Relaxed structures from a DFT study of the reaction Ge2H6(g) → Ge2H5* + H* (dissociative adsorption) at two neighbouring rebonded atoms at a step's foot (bare Si and bare Si) on clean Si(001)-2×1 with rebonded SB steps

They can include metastable forms and reference structures, such as a clean host or a free molecule. Learned potentials proposed many of the starting structures, and made any amorphous part.

A slab (Ge2H70Si204), relaxed in r2SCAN+rVV10 with the first 128 atoms held:
276
Lattice="15.3748 0 0 0 30.7495 0 0 0 25" pbc="T T F"
H 1.922 0.789 6
H 5.766 0.789 6
H 9.609 0.789 6
H 13.453 0.789 6
H 1.922 3.055 6
H 5.766 3.055 6
H 9.609 3.055 6
H 13.453 3.055 6
H 1.922 4.633 6
H 5.766 4.633 6
H 9.609 4.633 6
H 13.453 4.633 6
H 1.922 6.899 6
H 5.766 6.899 6
H 9.609 6.899 6
H 13.453 6.899 6
H 1.922 8.476 6
H 5.766 8.476 6
H 9.609 8.476 6
H 13.453 8.476 6
H 1.922 10.742 6
H 5.766 10.742 6
H 9.609 10.742 6
H 13.453 10.742 6
H 1.922 12.32 6
H 5.766 12.32 6
H 9.609 12.32 6
H 13.453 12.32 6
H 1.922 14.586 6
H 5.766 14.586 6
H 9.609 14.586 6
H 13.453 14.586 6
H 1.922 16.164 6
H 5.766 16.164 6
H 9.609 16.164 6
H 13.453 16.164 6
H 1.922 18.43 6
H 5.766 18.43 6
H 9.609 18.43 6
H 13.453 18.43 6
H 1.922 20.007 6
H 5.766 20.007 6
H 9.609 20.007 6
H 13.453 20.007 6
H 1.922 22.273 6
H 5.766 22.273 6
H 9.609 22.273 6
H 13.453 22.273 6
H 1.922 23.851 6
H 5.766 23.851 6
H 9.609 23.851 6
H 13.453 23.851 6
H 1.922 26.117 6
H 5.766 26.117 6
H 9.609 26.117 6
H 13.453 26.117 6
H 1.922 27.695 6
H 5.766 27.695 6
H 9.609 27.695 6
H 13.453 27.695 6
H 1.922 29.961 6
H 5.766 29.961 6
H 9.609 29.961 6
H 13.453 29.961 6
Si 1.922 1.922 6.968
Si 5.766 1.922 6.968
Si 9.609 1.922 6.968
Si 13.453 1.922 6.968
Si 1.922 5.766 6.968
Si 5.766 5.766 6.968
Si 9.609 5.766 6.968
Si 13.453 5.766 6.968
Si 1.922 9.609 6.968
Si 5.766 9.609 6.968
Si 9.609 9.609 6.968
Si 13.453 9.609 6.968
Si 1.922 13.453 6.968
Si 5.766 13.453 6.968
Si 9.609 13.453 6.968
Si 13.453 13.453 6.968
Si 1.922 17.297 6.968
Si 5.766 17.297 6.968
Si 9.609 17.297 6.968
Si 13.453 17.297 6.968
Si 1.922 21.14 6.968
Si 5.766 21.14 6.968
Si 9.609 21.14 6.968
Si 13.453 21.14 6.968
Si 1.922 24.984 6.968
Si 5.766 24.984 6.968
Si 9.609 24.984 6.968
Si 13.453 24.984 6.968
Si 1.922 28.828 6.968
Si 5.766 28.828 6.968
Si 9.609 28.828 6.968
Si 13.453 28.828 6.968
Si 0 1.922 8.327
Si 3.844 1.922 8.327
Si 7.687 1.922 8.327
Si 11.531 1.922 8.327
Si 0 5.766 8.327
Si 3.844 5.766 8.327
Si 7.687 5.766 8.327
Si 11.531 5.766 8.327
Si 0 9.609 8.327
Si 3.844 9.609 8.327
Si 7.687 9.609 8.327
Si 11.531 9.609 8.327
Si 0 13.453 8.327
Si 3.844 13.453 8.327
Si 7.687 13.453 8.327
Si 11.531 13.453 8.327
Si 0 17.297 8.327
Si 3.844 17.297 8.327
Si 7.687 17.297 8.327
Si 11.531 17.297 8.327
Si 0 21.14 8.327
Si 3.844 21.14 8.327
Si 7.687 21.14 8.327
Si 11.531 21.14 8.327
Si 0 24.984 8.327
Si 3.844 24.984 8.327
Si 7.687 24.984 8.327
Si 11.531 24.984 8.327
Si 0 28.828 8.327
Si 3.844 28.828 8.327
Si 7.687 28.828 8.327
Si 11.531 28.828 8.327
Si 0.003 3.835 9.616
Si 7.688 3.833 9.614
Si 3.845 3.853 9.618
Si 11.533 3.851 9.615
Si 0.007 11.529 9.623
Si 3.883 11.517 9.613
Si 7.693 11.53 9.613
Si 11.576 11.516 9.615
Si 0.013 26.908 9.618
Si 3.891 26.923 9.619
Si 7.7 26.908 9.618
Si 11.578 26.923 9.619
Si 3.854 15.375 9.676
Si 7.653 15.373 9.673
Si 11.538 15.374 9.676
Si 15.338 15.373 9.672
Si 3.873 19.218 9.717
Si 7.655 19.218 9.711
Si 11.559 19.218 9.716
Si 15.341 19.218 9.71
Si 3.853 23.06 9.674
Si 7.653 23.063 9.673
Si 11.539 23.06 9.674
Si 15.34 23.063 9.671
Si -0.001 7.706 9.797
Si 3.838 7.71 9.781
Si 7.684 7.706 9.791
Si 11.531 7.709 9.779
Si -0.001 30.724 9.783
Si 3.844 30.738 9.795
Si 7.686 30.725 9.784
Si 11.525 30.738 9.795
Si 1.923 3.846 10.942
Si 5.768 3.841 10.938
Si 9.612 3.838 10.932
Si 13.456 3.843 10.937
Si 1.951 11.493 10.889
Si 9.638 11.479 10.87
Si 1.955 26.946 10.886
Si 9.642 26.947 10.887
Si 5.789 11.564 10.954
Si 13.482 11.562 10.978
Si 9.591 15.345 10.969
Si 1.905 15.357 10.962
Si 1.914 19.218 11.011
Si 9.602 19.212 11.013
Si 1.906 23.08 10.964
Si 9.594 23.079 10.965
Si 5.803 26.869 10.972
Si 13.491 26.869 10.97
Si 5.751 15.403 11.083
Si 13.433 15.403 11.082
Si 5.748 23.026 11.081
Si 13.435 23.027 11.078
Si 1.924 7.739 11.233
Si 9.612 7.735 11.218
Si 5.756 7.757 11.221
Si 13.444 7.754 11.23
Si 5.767 19.216 11.187
Si 13.453 19.215 11.184
Si 1.913 30.704 11.227
Si 5.773 30.698 11.232
Si 9.595 30.712 11.233
Si 13.456 30.689 11.225
Si 1.923 13.389 12.206
Si 9.611 13.364 12.199
Si 1.925 25.05 12.203
Si 9.614 25.051 12.203
Si 1.898 17.265 12.311
Si 9.586 17.258 12.316
Si 1.899 21.17 12.313
Si 9.588 21.166 12.313
Si 5.662 5.684 12.426
Si 9.715 5.669 12.419
Si 13.352 5.686 12.45
Si 5.741 13.437 12.356
Si 13.413 13.444 12.364
Si 5.733 24.986 12.359
Si 13.421 24.986 12.355
Si 1.819 2.012 12.458
Si 5.886 2.014 12.47
Si 9.485 2.021 12.468
Si 13.557 2.003 12.451
Si 2.035 5.681 12.464
Si 2.009 9.798 12.545
Si 5.65 9.83 12.526
Si 9.706 9.799 12.508
Si 1.998 28.646 12.537
Si 9.686 28.648 12.537
Si 13.329 9.808 12.57
Si 13.459 17.25 12.557
Si 5.773 17.251 12.561
Si 5.773 21.18 12.561
Si 13.461 21.18 12.555
Si 5.662 28.631 12.553
Si 13.349 28.63 12.553
Si 3.853 2.898 13.188
Si 11.525 2.896 13.178
Si 0.003 4.787 13.19
Si 7.687 4.856 13.274
Si 7.682 27.735 13.347
Si 15.368 27.734 13.347
Si 7.688 10.644 13.428
Si 15.365 10.694 13.351
Si 3.804 12.93 13.612
Si 11.48 12.909 13.619
Si 0.032 13.152 13.573
Si 7.731 13.151 13.581
Si 0.034 25.278 13.57
Si 7.724 25.28 13.571
Si 3.799 25.505 13.615
Si 11.49 25.507 13.613
Si 0.102 17.101 13.834
Si 3.739 17.122 13.797
Si 7.79 17.095 13.842
Si 11.429 17.113 13.799
Si 0.102 21.333 13.835
Si 3.739 21.313 13.8
Si 7.793 21.333 13.838
Si 11.432 21.308 13.796
Si 15.372 2.558 13.902
Si 3.864 5.13 13.892
Si 11.527 5.124 13.875
Si 7.687 2.568 13.958
Si 3.821 10.444 13.997
Si 11.477 10.415 14.018
Si 3.813 27.997 13.983
Si 11.5 27.999 13.984
Si 2.871 14.94 14.402
Si 10.554 14.929 14.408
Si 2.865 23.494 14.405
Si 10.569 23.491 14.405
Si 2.893 19.217 14.536
Si 10.607 19.211 14.547
Si 0.673 19.217 14.819
Si 8.385 19.215 14.796
H 7.489 5.951 14.914
Si 0.647 15.018 15.021
Si 8.335 15.015 15.032
Si 0.642 23.415 15.023
Si 8.346 23.415 15.014
H 7.874 9.909 15.07
H 9.704 6.846 15.64
H 5.722 9.003 15.919
Ge 8.238 6.773 16.033
Ge 7.217 8.953 16.196
H 8.036 6.013 17.337
H 7.581 9.663 17.495

A slab (Ge2H70Si204), relaxed in r2SCAN+rVV10 with the first 128 atoms held:
276
Lattice="15.3748 0 0 0 30.7495 0 0 0 25" pbc="T T F"
H 1.922 0.789 6
H 5.766 0.789 6
H 9.609 0.789 6
H 13.453 0.789 6
H 1.922 3.055 6
H 5.766 3.055 6
H 9.609 3.055 6
H 13.453 3.055 6
H 1.922 4.633 6
H 5.766 4.633 6
H 9.609 4.633 6
H 13.453 4.633 6
H 1.922 6.899 6
H 5.766 6.899 6
H 9.609 6.899 6
H 13.453 6.899 6
H 1.922 8.476 6
H 5.766 8.476 6
H 9.609 8.476 6
H 13.453 8.476 6
H 1.922 10.742 6
H 5.766 10.742 6
H 9.609 10.742 6
H 13.453 10.742 6
H 1.922 12.32 6
H 5.766 12.32 6
H 9.609 12.32 6
H 13.453 12.32 6
H 1.922 14.586 6
H 5.766 14.586 6
H 9.609 14.586 6
H 13.453 14.586 6
H 1.922 16.164 6
H 5.766 16.164 6
H 9.609 16.164 6
H 13.453 16.164 6
H 1.922 18.43 6
H 5.766 18.43 6
H 9.609 18.43 6
H 13.453 18.43 6
H 1.922 20.007 6
H 5.766 20.007 6
H 9.609 20.007 6
H 13.453 20.007 6
H 1.922 22.273 6
H 5.766 22.273 6
H 9.609 22.273 6
H 13.453 22.273 6
H 1.922 23.851 6
H 5.766 23.851 6
H 9.609 23.851 6
H 13.453 23.851 6
H 1.922 26.117 6
H 5.766 26.117 6
H 9.609 26.117 6
H 13.453 26.117 6
H 1.922 27.695 6
H 5.766 27.695 6
H 9.609 27.695 6
H 13.453 27.695 6
H 1.922 29.961 6
H 5.766 29.961 6
H 9.609 29.961 6
H 13.453 29.961 6
Si 1.922 1.922 6.968
Si 5.766 1.922 6.968
Si 9.609 1.922 6.968
Si 13.453 1.922 6.968
Si 1.922 5.766 6.968
Si 5.766 5.766 6.968
Si 9.609 5.766 6.968
Si 13.453 5.766 6.968
Si 1.922 9.609 6.968
Si 5.766 9.609 6.968
Si 9.609 9.609 6.968
Si 13.453 9.609 6.968
Si 1.922 13.453 6.968
Si 5.766 13.453 6.968
Si 9.609 13.453 6.968
Si 13.453 13.453 6.968
Si 1.922 17.297 6.968
Si 5.766 17.297 6.968
Si 9.609 17.297 6.968
Si 13.453 17.297 6.968
Si 1.922 21.14 6.968
Si 5.766 21.14 6.968
Si 9.609 21.14 6.968
Si 13.453 21.14 6.968
Si 1.922 24.984 6.968
Si 5.766 24.984 6.968
Si 9.609 24.984 6.968
Si 13.453 24.984 6.968
Si 1.922 28.828 6.968
Si 5.766 28.828 6.968
Si 9.609 28.828 6.968
Si 13.453 28.828 6.968
Si 0 1.922 8.327
Si 3.844 1.922 8.327
Si 7.687 1.922 8.327
Si 11.531 1.922 8.327
Si 0 5.766 8.327
Si 3.844 5.766 8.327
Si 7.687 5.766 8.327
Si 11.531 5.766 8.327
Si 0 9.609 8.327
Si 3.844 9.609 8.327
Si 7.687 9.609 8.327
Si 11.531 9.609 8.327
Si 0 13.453 8.327
Si 3.844 13.453 8.327
Si 7.687 13.453 8.327
Si 11.531 13.453 8.327
Si 0 17.297 8.327
Si 3.844 17.297 8.327
Si 7.687 17.297 8.327
Si 11.531 17.297 8.327
Si 0 21.14 8.327
Si 3.844 21.14 8.327
Si 7.687 21.14 8.327
Si 11.531 21.14 8.327
Si 0 24.984 8.327
Si 3.844 24.984 8.327
Si 7.687 24.984 8.327
Si 11.531 24.984 8.327
Si 0 28.828 8.327
Si 3.844 28.828 8.327
Si 7.687 28.828 8.327
Si 11.531 28.828 8.327
Si 0.001 3.834 9.617
Si 7.688 3.833 9.615
Si 3.845 3.854 9.615
Si 11.534 3.853 9.613
Si 3.829 11.529 9.626
Si 7.636 11.518 9.614
Si 11.52 11.531 9.612
Si 15.332 11.518 9.614
Si 0.014 26.907 9.618
Si 3.891 26.923 9.619
Si 7.701 26.907 9.618
Si 11.578 26.922 9.618
Si 3.884 15.372 9.669
Si 7.685 15.375 9.676
Si 11.572 15.372 9.669
Si 15.371 15.375 9.678
Si 3.873 19.219 9.713
Si 7.655 19.216 9.714
Si 11.559 19.219 9.712
Si 15.341 19.216 9.713
Si 3.85 23.06 9.675
Si 7.651 23.063 9.67
Si 11.537 23.059 9.677
Si 15.339 23.063 9.671
Si 0 7.702 9.794
Si 3.845 7.716 9.788
Si 7.688 7.701 9.793
Si 11.532 7.713 9.784
Si -0.001 30.724 9.783
Si 3.841 30.737 9.793
Si 7.685 30.724 9.783
Si 11.529 30.736 9.792
Si 1.923 3.846 10.94
Si 5.767 3.845 10.94
Si 9.613 3.841 10.934
Si 13.452 3.847 10.941
Si 1.885 11.493 10.897
Si 9.573 11.481 10.866
Si 13.425 11.566 10.949
Si 1.955 26.944 10.889
Si 9.643 26.944 10.888
Si 5.729 11.564 10.978
Si 1.949 15.355 10.964
Si 9.636 15.351 10.965
Si 1.919 19.215 11.01
Si 9.607 19.213 11.011
Si 1.902 23.076 10.966
Si 9.588 23.076 10.966
Si 5.804 26.867 10.971
Si 13.491 26.866 10.969
Si 5.786 15.403 11.079
Si 13.471 15.4 11.083
Si 5.748 23.025 11.079
Si 13.437 23.023 11.081
Si 1.928 7.744 11.232
Si 9.616 7.741 11.226
Si 5.764 7.757 11.233
Si 13.447 7.763 11.229
Si 5.763 19.213 11.187
Si 13.448 19.213 11.186
Si 1.912 30.702 11.229
Si 5.768 30.687 11.226
Si 9.6 30.698 11.226
Si 13.456 30.685 11.225
Si 1.911 13.391 12.217
Si 9.603 13.371 12.19
Si 1.93 25.046 12.204
Si 9.615 25.046 12.204
Si 1.938 17.266 12.312
Si 9.628 17.264 12.317
Si 1.91 21.165 12.315
Si 9.596 21.162 12.315
Si 9.716 5.677 12.445
Si 5.792 13.448 12.363
Si 13.47 13.435 12.355
Si 5.736 24.984 12.357
Si 13.422 24.983 12.356
Si 1.815 2.011 12.457
Si 5.867 2.002 12.454
Si 9.5 2.006 12.453
Si 13.555 2.001 12.453
Si 2.029 5.684 12.456
Si 5.664 5.69 12.455
Si 13.35 5.694 12.453
Si 9.513 9.813 12.509
Si 13.554 9.841 12.528
Si 2.004 28.645 12.539
Si 9.691 28.644 12.539
Si 1.82 9.796 12.557
Si 5.878 9.814 12.573
Si 5.753 17.245 12.561
Si 13.44 17.247 12.561
Si 5.779 21.179 12.558
Si 13.466 21.176 12.56
Si 5.662 28.627 12.554
Si 13.349 28.625 12.552
Si 3.843 2.903 13.192
Si 11.528 2.891 13.191
Si 0 4.791 13.188
Si 7.689 4.785 13.187
Si 3.841 10.695 13.349
Si 7.684 27.733 13.343
Si 15.371 27.734 13.343
Si 11.522 10.657 13.45
Si 0.028 12.928 13.621
Si 7.731 12.93 13.609
Si 3.803 13.141 13.578
Si 11.476 13.154 13.576
Si 0.038 25.28 13.568
Si 7.726 25.283 13.571
Si 3.803 25.497 13.615
Si 11.49 25.498 13.615
Si 3.738 17.025 13.838
Si 11.428 17.039 13.844
Si 7.789 17.149 13.793
Si 0.102 17.162 13.789
Si 0.111 21.336 13.838
Si 3.749 21.284 13.795
Si 11.434 21.284 13.793
Si 7.796 21.361 13.838
Si 7.685 2.556 13.9
Si 15.37 2.562 13.9
Si 3.848 5.133 13.901
Si 11.53 5.126 13.894
Si 0.001 10.43 14.018
Si 7.736 10.439 14.014
Si 3.816 27.993 13.989
Si 11.503 27.993 13.988
Si 8.648 14.95 14.415
Si 0.936 14.953 14.413
Si 2.892 23.473 14.405
Si 10.576 23.477 14.406
Si 2.985 19.164 14.568
Si 10.707 19.174 14.617
Si 8.477 19.241 14.695
Si 0.759 19.23 14.775
H 8.906 7.358 14.935
Si 0.665 23.414 15.005
Si 8.35 23.427 15.026
H 12.684 8.017 15.11
H 11.392 10.133 15.105
Si 3.167 14.982 15.051
Si 10.872 14.992 15.056
Ge 11.658 8.754 15.958
Ge 9.534 7.665 16.286
H 9.828 6.377 17.046
H 8.653 8.592 17.106
H 12.309 9.336 17.209
